Relaxed point defects in La2ZnO4 (Pnma)

Each is one defect in a periodic cell, named by the atoms that it adds and removes. Nearby atoms may have rearranged, and its site needn't be the most stable one. Unless it was free, the lattice is the bulk crystal's, which may come from another functional.

One interstitial Pd atom (La24O48PdZn12), relaxed in r2SCAN with the lattice free:
85
Lattice="-0.0205 0.073 11.069 11.4305 -0.0441 -0.021 11.3658 11.5368 11.123" pbc="T T T"
O 5.893 0.913 1.099
La 1.115 0.95 2.148
O 8.229 2.855 2.83
La 6.939 0.828 3.203
O 5.291 2.782 3.634
O 11.626 0.934 4.319
Zn 3.469 2.827 4.329
La 10.108 2.835 4.488
O 8.679 0.836 5.043
O 8.548 4.744 5.164
Pd 5.678 1.918 5.518
O 14.107 2.956 5.972
La 1.248 1.001 6.548
La 12.634 4.809 6.573
Zn 7.887 1.009 6.707
O 11.16 2.858 6.696
O 11.156 6.722 6.718
Zn 7.733 4.739 6.824
O 6.065 1.055 7.402
O 6.009 4.873 7.572
La 15.956 6.745 7.704
La 4.417 3.008 7.833
O 3.126 0.981 8.206
O 14.505 4.874 8.25
O 8.845 0.977 8.331
O 8.824 4.8 8.394
O 8.816 8.647 8.41
La 10.241 2.886 8.888
La 10.217 6.725 8.909
O 11.746 0.956 9.108
O 11.711 4.807 9.15
O 11.727 8.635 9.157
Zn 2.073 0.983 9.786
Zn 13.453 4.838 9.831
Zn 13.495 8.642 9.797
O 5.462 2.923 9.937
O 16.883 6.717 9.905
La 6.965 1.002 9.988
La 18.359 8.633 10.035
La 6.953 4.842 10.058
O 8.491 2.885 10.647
O 8.474 6.744 10.679
O 19.897 10.542 10.653
O 2.844 1.024 11.458
O 14.254 4.787 11.485
O 14.247 8.629 11.48
La 4.37 2.907 12.117
La 15.792 6.696 12.103
La 15.768 10.531 12.101
O 17.269 8.612 12.233
Zn 9.262 2.926 12.319
O 5.839 4.815 12.285
Zn 20.699 10.491 12.307
Zn 9.226 6.731 12.363
O 11.019 2.909 12.976
O 10.995 6.738 13.002
O 11.01 10.566 13.009
La 12.497 4.822 13.245
La 12.504 8.648 13.25
O 13.905 6.726 13.749
O 13.921 2.888 13.753
O 13.897 10.573 13.765
O 8.173 6.712 13.941
O 19.647 10.455 13.888
La 18.196 8.584 14.434
La 6.783 4.802 14.489
O 16.712 10.5 14.587
O 16.706 6.674 14.689
Zn 14.94 6.732 15.338
Zn 14.988 10.634 15.335
O 11.547 4.844 15.429
O 11.565 8.651 15.441
La 10.053 6.748 15.589
La 21.518 10.519 15.565
O 8.521 8.651 16.214
O 14.179 6.795 17.014
O 14.174 10.629 16.995
La 12.648 8.698 17.639
O 11.153 10.601 17.799
Zn 19.191 8.67 17.869
O 17.425 8.727 18.518
La 15.917 10.644 18.739
O 14.528 8.734 19.287
La 21.634 10.58 19.962
O 16.861 10.631 20.943
